Relaxed point defects in TbMg3 (Fm-3m)

Each is one defect in a periodic cell, named by the atoms that it adds and removes. Nearby atoms may have rearranged, and its site needn't be the most stable one. Unless it was free, the lattice is the bulk crystal's, which may come from another functional.

One interstitial H atom (HMg6Tb2), relaxed in r2SCAN with the lattice free:
9
Lattice="-3.6816 0.0729 3.7033 3.6816 -0.073 3.7033 -0.1444 7.1878 0.0001" pbc="T T T"
Mg -0.019 3.536 0.064
Mg -1.918 5.297 1.845
Mg 1.764 5.224 1.987
Mg 1.836 1.63 2.143
H -1.846 1.703 3.768
Tb -0.217 3.366 3.768
Mg -0.135 6.986 3.768
Tb -3.619 7.228 3.768
Mg 1.836 1.63 5.393
